Relaxed structures: P-6m2 TaN(10-10) on I4/mcm Fe2B(101)

6 cells of TaN(10-10) on 3 of Fe2B(101), with [2-42-3] along [10-1]; the film is strained by +3.6% and −4.1% in the plane and +0.0% along its normal. The learned potential PET-MAD placed the film on the substrate, for up to three pairs of terminations. DFT then relaxed up to 6 Å on each side of the interface, with the rest of the substrate held and the rest of the film rigid, and the same atoms of each slab alone.

The strained slab of P-6m2 TaN(10-10) alone (30 N and 30 Ta atoms), relaxed in r2SCAN+rVV10:
60
Lattice="5.2391 4.028 0 -7.2649 4.028 0 0 0 24" pbc="T T F"
N -0.196 1.374 6.627
N -3.828 3.388 6.627
N -0.871 4.059 6.627
N 2.086 4.73 6.627
N -4.503 6.073 6.627
N -1.546 6.744 6.627
Ta -2.012 2.381 7.221
Ta 0.945 3.052 7.221
Ta 3.903 3.723 7.221
Ta -5.644 4.395 7.221
Ta -2.687 5.066 7.221
Ta 0.27 5.737 7.221
N -1.674 1.038 8.97
N 1.283 1.71 8.97
N -5.307 3.052 8.97
N -2.35 3.724 8.97
N 0.608 4.395 8.97
N -3.025 6.409 8.97
Ta -3.49 2.045 9.807
Ta -0.533 2.717 9.807
Ta 2.424 3.388 9.807
Ta -7.123 4.059 9.807
Ta -4.166 4.731 9.807
Ta -1.209 5.402 9.807
N -0.195 1.374 11.508
N -3.827 3.388 11.508
N -0.87 4.059 11.508
N 2.087 4.731 11.508
N -4.503 6.074 11.508
N -1.545 6.745 11.508
Ta -2.013 2.38 12.348
Ta 0.944 3.051 12.348
Ta 3.901 3.723 12.348
Ta -5.645 4.394 12.348
Ta -2.688 5.065 12.348
Ta 0.269 5.737 12.348
N -1.674 1.039 14.041
N 1.283 1.71 14.041
N -5.307 3.053 14.041
N -2.35 3.724 14.041
N 0.607 4.395 14.041
N -3.025 6.409 14.041
Ta -3.49 2.047 14.881
Ta -0.533 2.719 14.881
Ta 2.424 3.39 14.881
Ta -7.122 4.061 14.881
Ta -4.165 4.733 14.881
Ta -1.208 5.404 14.881
N -0.19 1.377 16.581
N -3.823 3.391 16.581
N -0.866 4.063 16.581
N 2.091 4.734 16.581
N -4.498 6.077 16.581
N -1.541 6.748 16.581
Ta -2.008 2.384 17.397
Ta 0.949 3.055 17.397
Ta 3.906 3.727 17.397
Ta -5.641 4.398 17.397
Ta -2.683 5.069 17.397
Ta 0.274 5.741 17.397
